Relaxed structures from a DFT study of an O vacancy in amorphous In-Ga-Zn oxide (In:Ga:Zn = 1:4:1)

They can include metastable forms and reference structures, such as a clean host or a free molecule. Learned potentials proposed many of the starting structures, and made any amorphous part.

A periodic cell (Ga48In12O101Zn12), relaxed in HSE06:
173
Lattice="12.8 0 0 0 12.8 0 0 0 12.8" pbc="T T T"
O 8.521 12.793 0.004
O 4.713 4.48 0.145
O 7.41 4.61 0.151
O 11.102 10.783 0.239
O 5.485 12.683 0.182
O 0.035 3.965 0.338
Zn 11.954 5.742 0.284
O 8.537 9.86 0.331
Ga 5.532 1.675 0.459
Ga 1.819 10.751 0.529
O 11.87 1.281 0.612
O 9.559 3.008 0.598
O 2.565 6.11 0.605
In 7.064 11.326 0.609
Zn 1.581 7.755 1.01
Ga 2.712 0.91 1.226
O 10.3 5.621 1.199
Zn 8.78 1.363 1.274
O 10.839 8.397 1.291
Ga 4.375 8.796 1.278
Zn 1.365 4.728 1.481
O 7.928 6.885 1.528
O 6.872 2.177 1.617
O 2.644 9.291 1.594
Ga 9.904 10.031 1.606
O 5.779 9.954 1.73
O 2.854 11.96 1.673
O 4.257 1.73 1.826
Ga 7.1 4.066 1.912
In 4.187 5.451 1.895
O 0.295 6.517 1.866
Ga 10.101 4.021 2.038
Ga 9.645 7.197 2.106
O 5.003 7.295 2.081
Ga 12.504 1.804 2.27
O 1.532 1.897 2.251
O 0.491 11.168 2.42
Zn 6.803 8.047 2.532
O 7.135 12.114 2.589
O 11.573 3.306 2.934
O 8.857 8.901 2.918
O 10.136 11.338 2.926
O 8.549 4.117 3.045
O 2.594 4.448 2.965
O 5.672 4.476 3.002
O 9.337 1.226 3.132
In 5.656 0.948 3.226
Ga 2.067 11.552 3.291
Ga 12.398 7.013 3.469
Ga 11.869 11.498 3.514
Ga 6.07 10.668 3.563
O 12.081 0.641 3.668
O 10.576 6.644 3.715
Ga 8.459 12.509 3.937
O 0.173 8.66 3.991
In 2.587 2.498 4.108
O 4.921 12.005 4.105
O 6.141 8.905 4.161
O 2.786 10.309 4.419
Ga 10.614 1.323 4.487
Zn 8.287 2.859 4.496
O 3.15 7.37 4.465
O 2.183 0.177 4.598
O 7.221 1.161 4.627
O 4.628 2.294 4.589
Zn 12.273 4.118 4.569
Zn 2.306 5.642 4.572
Ga 1.954 8.723 4.644
Ga 8.86 9.458 4.66
Ga 5.203 4.195 4.802
O 0.357 5.88 4.765
O 7.697 10.951 4.809
O 0.86 2.893 5.147
O 12.615 11.217 5.203
O 10.535 9.849 5.267
O 10.135 2.801 5.425
O 9.703 0.031 5.499
O 5.882 5.892 5.462
Ga 9.944 6.698 5.459
In 5.033 7.8 5.479
O 3.457 4.406 5.584
O 8.524 7.832 5.583
Ga 12.211 9.268 5.746
O 6.759 3.533 5.763
In 3.731 11.653 5.844
Ga 0.887 12.554 5.901
O 9.104 5.183 6.116
In 6.02 1.586 6.342
O 1.108 8.689 6.326
O 11.394 7.406 6.372
Ga 7.271 5.218 6.458
O 5.297 10.444 6.456
O 11.945 4.447 6.613
Ga 12.741 6.161 6.844
Ga 7.032 11.065 6.82
Zn 10.37 11.064 6.843
Ga 0.3 2.796 6.939
O 4.34 0.523 6.992
O 0.066 0.944 6.98
O 1.932 11.498 7.036
Ga 10.088 3.751 7.063
O 3.784 8.364 7.109
O 8.616 10.095 7.122
O 7.317 0.051 7.164
Ga 9.052 0.685 7.177
O 1.793 6.176 7.269
O 6.313 7.99 7.338
Ga 8.057 8.372 7.34
Ga 3.126 4.756 7.43
Ga 2.128 7.98 7.697
O 11.939 9.968 7.717
O 8.746 2.416 7.796
O 1.759 3.435 7.926
Ga 5.155 9.29 8.043
O 10.271 12.536 8.127
O 11.616 2.623 8.342
O 7.162 5.315 8.289
Ga 0.861 10.685 8.302
O 5.826 2.249 8.447
O 10.046 4.809 8.648
O 9.122 7.504 8.553
O 6.525 10.486 8.62
Zn 5.198 5.195 8.694
O 12.511 6.972 8.678
Ga 4.449 0.97 8.752
In 11.015 8.365 8.761
In 11.903 0.62 9.04
O 1.669 9.203 9.038
Ga 7.496 2.251 9.257
Ga 8.639 5.836 9.308
O 0.551 12.016 9.513
Ga 11.356 3.974 9.576
O 2.979 1.593 9.656
Ga 1.5 3.201 9.747
O 4.549 8.906 9.744
Ga 6.829 11.704 9.902
O 7.833 0.577 9.976
O 0.219 4.605 9.983
O 5.071 12.541 9.98
Ga 0.526 6.406 10.24
O 2.281 6.906 10.429
O 8.537 11.038 10.484
O 7.694 3.436 10.639
O 5.403 5.489 10.576
O 0.409 1.934 10.666
O 10.463 8.952 10.704
Zn 1.591 0.134 10.908
O 2.72 3.918 10.94
In 2.709 8.97 10.869
O 10.95 0.225 11.019
O 8.998 5.738 11.11
Ga 5.736 8.855 11.132
Ga 9.164 12.67 11.097
Ga 3.617 2.383 11.229
O 10.718 3.348 11.153
O 7.423 8.153 11.205
Ga 8.786 9.45 11.33
O 6.061 10.672 11.503
O 5.412 2.391 11.57
In 3.583 5.767 11.613
Ga 4.549 11.877 11.636
Ga 6.122 4.171 11.654
O 12.318 6.929 11.661
O 3.04 10.899 11.731
Ga 9.045 3.977 11.872
Ga 12.149 2.618 12.107
O 2.95 1.005 12.219
O 4.379 8.243 12.255
In 11.814 8.897 12.295
O 1.074 9.173 12.384
Zn 7.9 6.655 12.453
O 0.802 12.102 12.497
Ga 11.822 12.366 12.566

A periodic cell (Ga48In12O101Zn12), relaxed in r2SCAN:
173
Lattice="12.8 0 0 0 12.8 0 0 0 12.8" pbc="T T T"
O 8.528 0.003 -0.001
O 7.441 4.615 0.171
O 5.439 0.096 0.256
O 0.004 3.855 0.339
Zn 11.936 5.617 0.333
O 2.709 5.959 0.304
O 4.933 3.916 0.431
O 8.487 9.91 0.411
O 11.134 10.753 0.386
Ga 5.326 1.983 0.535
O 11.738 1.24 0.573
O 9.556 2.988 0.584
In 6.994 11.428 0.617
Zn 1.656 7.588 0.771
Ga 1.526 10.658 0.781
Ga 2.638 0.768 1.126
Zn 8.707 1.375 1.274
Zn 1.48 4.628 1.252
O 10.32 5.599 1.303
Ga 4.268 8.867 1.375
O 7.906 6.902 1.49
O 10.854 8.369 1.462
O 2.88 11.816 1.6
O 6.8 2.177 1.697
In 4.248 5.416 1.718
Ga 9.845 10.002 1.692
O 0.403 6.429 1.795
O 2.482 9.129 1.754
O 5.704 10.008 1.777
Ga 7.033 4.075 1.935
O 4.066 1.635 1.999
O 4.978 7.298 1.997
O 1.454 1.804 2.096
Ga 10.043 3.972 2.059
Ga 12.44 1.745 2.194
Ga 9.588 7.157 2.169
Zn 6.771 8.052 2.473
O 0.553 11.12 2.451
O 7.161 12.085 2.632
O 2.65 4.389 2.813
O 11.522 3.217 2.919
O 8.806 8.861 3.001
O 10.126 11.285 3.019
O 9.351 1.189 3.097
O 8.507 4.113 3.063
O 5.68 4.631 3.08
In 5.689 0.934 3.222
Ga 12.352 7.046 3.28
Ga 2.184 11.546 3.296
Ga 11.877 11.474 3.508
O 12.101 0.601 3.649
Ga 6.095 10.653 3.59
In 2.685 2.374 3.84
O 10.574 6.659 3.779
O 0.095 8.66 3.935
Ga 8.491 12.482 3.971
O 6.162 8.856 4.14
O 4.942 11.993 4.153
Zn 12.4 4.045 4.388
Zn 2.39 5.569 4.357
O 3.119 7.352 4.372
Ga 1.907 8.709 4.438
O 2.855 10.261 4.398
O 2.218 0.177 4.522
Ga 10.617 1.301 4.462
Zn 8.283 2.874 4.527
O 7.248 1.162 4.632
O 4.663 2.386 4.628
O 0.428 5.867 4.557
Ga 8.829 9.41 4.751
Ga 5.237 4.281 4.873
O 7.686 10.922 4.868
O 1.053 2.931 5.032
O 12.65 11.178 5.167
O 10.098 2.74 5.429
In 4.95 7.797 5.383
O 10.497 9.777 5.417
Ga 9.968 6.706 5.545
O 9.725 12.797 5.49
O 5.937 5.969 5.617
O 3.52 4.654 5.699
O 8.506 7.807 5.747
O 6.796 3.577 5.79
Ga 12.233 9.285 5.771
Ga 0.9 12.569 5.816
In 3.775 11.563 5.884
O 9.165 5.149 6.127
O 1.174 8.697 6.204
In 6.035 1.599 6.323
O 12.011 4.369 6.399
Ga 0.016 6.062 6.4
O 5.322 10.215 6.409
Ga 7.347 5.218 6.538
O 11.486 7.322 6.462
Ga 0.365 2.791 6.801
Ga 6.991 11.058 6.847
O 0.065 0.967 6.875
O 4.388 0.441 6.97
Zn 10.328 10.948 7.034
O 1.936 11.539 6.984
O 7.33 0.041 7.148
Ga 10.151 3.694 7.058
Ga 9.068 0.677 7.156
O 3.88 8.156 7.162
O 8.535 10.09 7.265
Ga 2.917 4.888 7.431
O 1.556 6.26 7.383
Ga 8.128 8.344 7.544
Ga 2.144 8.043 7.629
O 11.987 9.919 7.726
O 8.767 2.416 7.806
O 1.731 3.479 7.886
O 6.414 7.838 7.88
Ga 5.166 9.226 8.12
O 10.287 12.54 8.142
O 11.62 2.662 8.245
Ga 0.849 10.735 8.245
O 5.832 2.253 8.381
O 7.343 5.319 8.38
O 10.205 4.859 8.592
O 9.319 7.524 8.647
O 6.326 10.627 8.624
Ga 4.449 0.996 8.703
O 3.947 5.373 8.816
Zn 5.675 6.22 8.929
O 1.776 9.311 8.926
In 11.919 0.677 9.039
In 11.317 8.18 8.976
Ga 7.475 2.293 9.241
Ga 8.84 5.851 9.342
O 2.942 1.66 9.525
O 0.528 12.022 9.493
Ga 11.437 3.959 9.563
Ga 1.475 3.222 9.722
O 4.563 8.74 9.803
O 0.245 4.767 9.879
Ga 6.762 11.78 9.938
O 7.826 0.613 9.958
O 5.057 12.673 10.019
Ga 0.286 6.628 10.177
O 2.065 7.104 10.386
O 8.459 11.045 10.498
O 0.297 1.995 10.556
O 7.71 3.475 10.629
O 10.428 8.976 10.835
In 2.677 9.104 10.855
Zn 1.676 12.571 10.937
O 10.935 0.176 10.998
In 3.455 5.743 11.041
O 5.552 5.74 10.962
Ga 3.634 2.319 11.104
O 10.698 3.352 11.111
O 2.615 3.824 11.066
Ga 9.132 12.684 11.073
O 9.071 5.77 11.16
O 7.355 8.223 11.27
Ga 5.675 8.958 11.257
O 5.423 2.365 11.406
Ga 8.755 9.485 11.402
O 2.969 11.1 11.446
O 5.982 10.797 11.555
Ga 6.144 4.127 11.659
Ga 4.486 12.079 11.698
Ga 9.048 3.995 11.882
O 12.387 6.901 11.863
O 2.985 0.932 12.135
Ga 12.083 2.554 12.069
O 4.235 8.549 12.339
Zn 7.782 6.638 12.403
In 11.759 8.836 12.411
O 1.043 9.22 12.412
O 0.766 12.13 12.624
Ga 11.754 12.328 12.562

A periodic cell (Ga48In12O101Zn12), relaxed in HSE06:
173
Lattice="12.8 0 0 0 12.8 0 0 0 12.8" pbc="T T T"
O 7.522 4.62 0.145
O 5.42 0.07 0.244
O 0.01 3.858 0.332
O 2.74 5.933 0.315
Zn 11.931 5.617 0.355
O 8.492 9.943 0.414
O 11.139 10.752 0.384
Ga 5.332 1.948 0.549
O 11.781 1.234 0.552
O 9.595 2.967 0.551
O 5.145 3.963 0.6
In 6.989 11.434 0.625
Zn 1.665 7.574 0.765
Ga 1.491 10.629 0.828
Ga 2.629 0.754 1.122
Zn 8.693 1.387 1.257
Zn 1.481 4.632 1.253
O 10.319 5.601 1.328
Ga 4.269 8.881 1.371
O 7.92 6.945 1.468
O 10.847 8.375 1.452
O 2.854 11.808 1.608
O 6.792 2.13 1.707
Ga 9.851 10.005 1.693
In 4.239 5.44 1.768
O 0.409 6.433 1.803
O 2.483 9.119 1.755
O 5.704 10.012 1.778
Ga 6.922 4.053 1.878
O 4.063 1.624 1.977
Ga 9.995 3.966 2.038
O 4.968 7.315 1.995
O 1.454 1.79 2.108
Ga 12.436 1.757 2.184
Ga 9.589 7.167 2.17
Zn 6.766 8.061 2.466
O 0.548 11.107 2.482
O 7.14 12.079 2.64
O 2.646 4.385 2.82
O 11.494 3.216 2.9
O 8.436 4.081 2.995
O 8.813 8.867 3.006
O 10.135 11.268 3.03
O 9.326 1.171 3.079
O 5.668 4.673 3.133
In 5.666 0.927 3.234
Ga 12.354 7.037 3.291
Ga 2.181 11.552 3.311
Ga 11.872 11.492 3.528
O 12.076 0.614 3.632
Ga 6.089 10.651 3.593
In 2.669 2.372 3.847
O 10.573 6.675 3.78
O 0.102 8.644 3.949
Ga 8.464 12.493 3.976
O 6.136 8.857 4.14
O 4.931 11.987 4.154
Ga 10.587 1.318 4.427
Zn 12.374 4.025 4.387
Zn 2.375 5.559 4.372
O 3.108 7.346 4.383
Ga 1.909 8.713 4.443
O 2.849 10.265 4.405
O 2.209 0.176 4.532
Zn 8.252 2.894 4.496
O 7.225 1.172 4.625
O 4.64 2.382 4.62
O 0.414 5.848 4.557
Ga 8.848 9.43 4.745
Ga 5.22 4.283 4.893
O 7.686 10.921 4.869
O 1.044 2.93 5.032
O 12.645 11.188 5.182
O 10.085 2.765 5.392
In 4.942 7.784 5.371
O 10.502 9.78 5.441
O 9.709 0.027 5.471
Ga 9.964 6.721 5.542
O 3.511 4.651 5.713
O 5.916 5.971 5.662
O 8.515 7.832 5.747
O 6.778 3.577 5.796
Ga 12.235 9.281 5.774
Ga 0.914 12.557 5.839
In 3.784 11.557 5.89
O 9.153 5.165 6.118
O 1.179 8.717 6.205
In 6.037 1.597 6.319
O 12.01 4.359 6.399
Ga 0.007 6.052 6.397
O 11.492 7.317 6.447
O 5.327 10.229 6.418
Ga 7.341 5.213 6.541
Ga 0.372 2.788 6.803
O 0.111 0.966 6.901
Ga 6.991 11.066 6.852
O 4.404 0.435 6.965
Ga 10.147 3.696 7.031
O 1.952 11.52 6.992
O 7.339 0.047 7.13
Ga 9.076 0.676 7.144
O 3.893 8.168 7.149
Zn 10.334 10.928 7.072
O 8.529 10.102 7.282
Ga 2.908 4.897 7.437
O 1.554 6.271 7.365
Ga 8.138 8.352 7.541
Ga 2.155 8.048 7.608
O 11.996 9.903 7.742
O 8.778 2.413 7.788
O 1.722 3.496 7.892
O 6.435 7.849 7.911
Ga 5.181 9.226 8.12
O 10.31 12.555 8.119
O 11.626 2.651 8.232
Ga 0.86 10.717 8.252
O 5.849 2.247 8.37
O 7.352 5.328 8.379
O 10.211 4.847 8.566
O 9.343 7.53 8.626
O 6.314 10.649 8.623
Ga 4.465 0.997 8.693
O 3.932 5.398 8.816
Zn 5.679 6.211 8.935
O 1.778 9.286 8.93
In 11.931 0.677 9.033
In 11.322 8.191 9.002
Ga 7.493 2.284 9.222
Ga 8.863 5.859 9.312
O 2.961 1.674 9.496
Ga 11.44 3.951 9.54
O 0.524 12.016 9.481
Ga 1.462 3.241 9.723
O 4.572 8.741 9.802
O 7.853 0.608 9.935
O 0.235 4.778 9.87
Ga 6.781 11.785 9.934
O 5.096 12.714 10.029
Ga 0.282 6.632 10.202
O 2.059 7.1 10.445
O 0.289 2.014 10.541
O 8.471 11.047 10.494
O 7.695 3.436 10.635
O 10.427 8.98 10.849
In 2.688 9.096 10.854
Zn 1.67 12.514 10.943
O 10.94 0.165 10.994
In 3.448 5.73 11.033
O 5.526 5.706 10.971
Ga 3.596 2.289 11.094
O 10.706 3.35 11.086
O 2.613 3.818 11.065
O 9.086 5.752 11.12
Ga 9.138 12.683 11.073
O 7.364 8.234 11.283
Ga 5.684 8.963 11.252
Ga 8.756 9.499 11.414
O 2.999 11.095 11.364
O 5.354 2.423 11.487
O 6 10.799 11.544
Ga 6.178 4.138 11.687
Ga 4.503 12.059 11.669
Ga 9.058 3.979 11.854
O 12.368 6.901 11.875
O 2.95 0.921 12.131
Ga 12.08 2.564 12.062
O 4.242 8.578 12.336
Zn 7.838 6.636 12.391
In 11.759 8.836 12.415
O 1.042 9.213 12.424
O 0.767 12.082 12.627
Ga 11.763 12.321 12.553
O 8.499 0.012 12.782
